Relaxed structures: R-3m PtCoO2(0001) on I4/mcm CuAl2(211)

11 cells of PtCoO2(0001) on 2 of CuAl2(211), with [10-10] along [1-1-1]; the film is strained by +0.0% and −2.6% in the plane and +0.7% along its normal. The learned potential PET-MAD placed the film on the substrate, for up to three pairs of terminations. DFT then relaxed up to 6 Å on each side of the interface, with the rest of the substrate held and the rest of the film rigid, and the same atoms of each slab alone.

The interface (40 Al, 22 Co, 20 Cu, 44 O and 22 Pt atoms), relaxed in r2SCAN+rVV10:
148
Lattice="4.8661 0 0 2.2102 15.1092 0 0 0 35.84" pbc="T T F"
Cu 1.922 7.14 7.024
Cu 5.46 14.695 7.024
Al 0.813 3.017 7.396
Al 4.351 10.572 7.396
Al 0.782 0.107 7.477
Al 4.32 7.662 7.477
Al 2.969 5.007 7.584
Al 6.507 12.562 7.584
Al 3.222 1.858 7.801
Al 1.894 9.413 7.801
Cu 5.405 5.418 8.027
Cu 4.077 12.973 8.027
Cu 4.194 3.693 9.296
Cu 2.866 11.248 9.296
Al 1.713 7.131 9.519
Al 5.251 14.686 9.519
Al 0.544 1.485 9.82
Al 4.082 9.04 9.82
Al 1.742 4.081 9.938
Al 5.28 11.636 9.938
Al 4.092 6.038 10.192
Al 2.764 13.593 10.192
Cu 2.988 1.936 10.424
Cu 1.66 9.49 10.424
Cu 1.785 0.215 11.61
Cu 5.323 7.77 11.61
Al 4.209 3.683 11.824
Al 2.881 11.238 11.824
Al 1.695 5.612 12.117
Al 5.233 13.166 12.117
Al 4.202 0.647 12.223
Al 2.874 8.201 12.223
Al 1.694 2.612 12.512
Al 5.239 10.13 12.549
Cu 2.799 13.589 12.734
Cu 4.155 6.034 12.752
Cu 6.469 11.891 13.933
Cu 2.91 4.365 13.981
Al 1.709 0.309 14.116
Al 5.383 7.854 14.23
Al 4.006 2.187 14.353
Al 2.874 9.731 14.497
Al 5.364 4.921 14.639
Al 4.012 12.36 14.604
Al 2.934 6.797 14.694
Al 6.281 14.268 14.659
Cu 1.574 2.686 15.035
Cu 5.295 10.172 15.07
Cu 0.341 0.906 16.083
Cu 4.031 8.298 16.514
Al 6.481 12.015 16.65
Cu 1.731 6.781 16.752
Al 2.562 1.291 16.892
Al 4.531 3.007 16.922
Al 1.99 4.23 16.944
Al 3.806 13.793 16.923
Al 4.268 5.795 16.971
Al 1.619 9.27 17.003
Al 4.079 10.834 17.016
Cu 6.174 14.326 16.999
Pt 0.327 1.321 18.762
Pt 2.812 2.736 18.846
Pt 2.523 10.955 18.842
Pt 5.003 12.328 18.782
Pt 5.226 4.13 18.89
Pt 2.745 5.497 18.897
Pt 5.162 6.882 18.898
Pt 2.679 8.197 18.881
Pt 5.006 9.567 18.904
Pt 2.547 13.666 18.987
Pt 4.926 15.071 18.961
O 0.306 1.365 21.015
O 2.723 2.748 21.033
O 5.136 4.124 21.047
O 2.685 5.494 21.049
O 2.639 8.234 21.046
O 2.585 10.982 21.026
O 5.001 12.362 21.032
O 2.744 0.002 21.065
O 5.094 6.871 21.055
O 5.043 9.608 21.063
O 2.552 13.73 21.087
Co 1.138 0.012 22.028
Co 3.562 1.384 22.011
Co 1.108 2.75 22.005
Co 3.521 4.124 22.017
Co 1.068 5.5 22.022
Co 3.481 6.873 22.023
Co 5.89 8.247 22.026
Co 3.432 9.619 22.018
Co 5.842 10.994 22.014
Co 3.392 12.361 22.021
Co 5.799 13.735 22.03
O 4.393 0.016 23.006
O 1.95 1.393 23.001
O 4.366 2.759 22.998
O 1.909 4.128 23.001
O 4.323 5.504 23.006
O 1.869 6.88 23.007
O 4.277 8.257 23.008
O 1.822 9.633 23.005
O 4.236 10.998 23.003
O 6.646 12.37 23.005
O 4.187 13.744 23.01
Pt 4.394 0.011 25.008
Pt 1.941 1.385 25.008
Pt 4.354 2.758 25.008
Pt 1.9 4.132 25.008
Pt 4.313 5.505 25.008
Pt 1.86 6.879 25.008
Pt 4.272 8.253 25.008
Pt 1.819 9.626 25.008
Pt 4.232 11 25.008
Pt 6.645 12.373 25.008
Pt 4.191 13.747 25.008
O 4.386 0.011 26.978
O 1.933 1.384 26.978
O 4.346 2.758 26.978
O 1.893 4.131 26.978
O 4.305 5.505 26.978
O 1.852 6.878 26.978
O 4.265 8.252 26.978
O 1.812 9.626 26.978
O 4.224 10.999 26.978
O 6.637 12.373 26.978
O 4.184 13.746 26.978
Co 2.777 0.018 27.994
Co 0.324 1.392 27.994
Co 2.736 2.765 27.994
Co 5.149 4.139 27.994
Co 2.696 5.513 27.994
Co 5.109 6.886 27.994
Co 2.655 8.26 27.994
Co 5.068 9.633 27.994
Co 2.615 11.007 27.994
Co 5.028 12.38 27.994
Co 2.574 13.754 27.994
O 1.161 0.022 28.88
O 3.574 1.396 28.88
O 1.121 2.77 28.88
O 3.534 4.143 28.88
O 1.08 5.517 28.88
O 3.493 6.89 28.88
O 5.906 8.264 28.88
O 3.453 9.637 28.88
O 5.866 11.011 28.88
O 3.412 12.385 28.88
O 5.825 13.758 28.88

The strained slab of R-3m PtCoO2(0001) alone (22 Co, 44 O and 22 Pt atoms), relaxed in r2SCAN+rVV10:
88
Lattice="4.8661 0 0 2.2102 15.1092 0 0 0 23.04" pbc="T T F"
Pt 2.746 0.006 6.585
Pt 0.293 1.38 6.585
Pt 2.705 2.753 6.585
Pt 5.118 4.127 6.585
Pt 2.665 5.501 6.585
Pt 5.078 6.874 6.585
Pt 2.624 8.248 6.585
Pt 5.037 9.621 6.585
Pt 2.584 10.995 6.585
Pt 4.997 12.368 6.585
Pt 2.543 13.742 6.585
O 2.736 -0.001 8.641
O 0.284 1.372 8.641
O 2.696 2.746 8.641
O 5.109 4.12 8.641
O 2.655 5.493 8.641
O 5.069 6.867 8.641
O 2.615 8.24 8.641
O 5.028 9.614 8.641
O 2.575 10.988 8.641
O 4.987 12.361 8.641
O 2.534 13.735 8.641
Co 1.125 0.006 9.62
Co 3.538 1.38 9.62
Co 1.085 2.753 9.62
Co 3.498 4.127 9.62
Co 1.044 5.501 9.62
Co 3.457 6.874 9.62
Co 5.87 8.248 9.62
Co 3.417 9.621 9.62
Co 5.83 10.995 9.62
Co 3.376 12.368 9.62
Co 5.789 13.742 9.62
O 4.38 0.014 10.609
O 1.927 1.387 10.609
O 4.339 2.761 10.609
O 1.886 4.134 10.609
O 4.299 5.508 10.609
O 1.846 6.881 10.609
O 4.258 8.255 10.609
O 1.805 9.628 10.609
O 4.218 11.002 10.609
O 6.63 12.376 10.609
O 4.178 13.749 10.609
Pt 4.375 0.013 12.616
Pt 1.922 1.386 12.616
Pt 4.335 2.76 12.616
Pt 1.881 4.133 12.616
Pt 4.294 5.507 12.616
Pt 1.841 6.881 12.616
Pt 4.254 8.254 12.616
Pt 1.8 9.628 12.616
Pt 4.213 11.001 12.616
Pt 6.626 12.375 12.616
Pt 4.173 13.748 12.616
O 4.368 0.012 14.585
O 1.914 1.386 14.585
O 4.327 2.759 14.585
O 1.874 4.133 14.585
O 4.287 5.506 14.585
O 1.833 6.88 14.585
O 4.246 8.254 14.585
O 1.793 9.627 14.585
O 4.205 11.001 14.585
O 6.618 12.374 14.585
O 4.165 13.748 14.585
Co 2.758 0.02 15.601
Co 0.305 1.393 15.601
Co 2.718 2.767 15.601
Co 5.13 4.141 15.601
Co 2.677 5.514 15.601
Co 5.09 6.888 15.601
Co 2.637 8.261 15.601
Co 5.049 9.635 15.601
Co 2.596 11.008 15.601
Co 5.009 12.382 15.601
Co 2.556 13.755 15.601
O 1.143 0.024 16.488
O 3.555 1.397 16.488
O 1.102 2.771 16.488
O 3.515 4.145 16.488
O 1.062 5.518 16.488
O 3.474 6.892 16.488
O 5.887 8.265 16.488
O 3.434 9.639 16.488
O 5.847 11.012 16.488
O 3.393 12.386 16.488
O 5.806 13.76 16.488
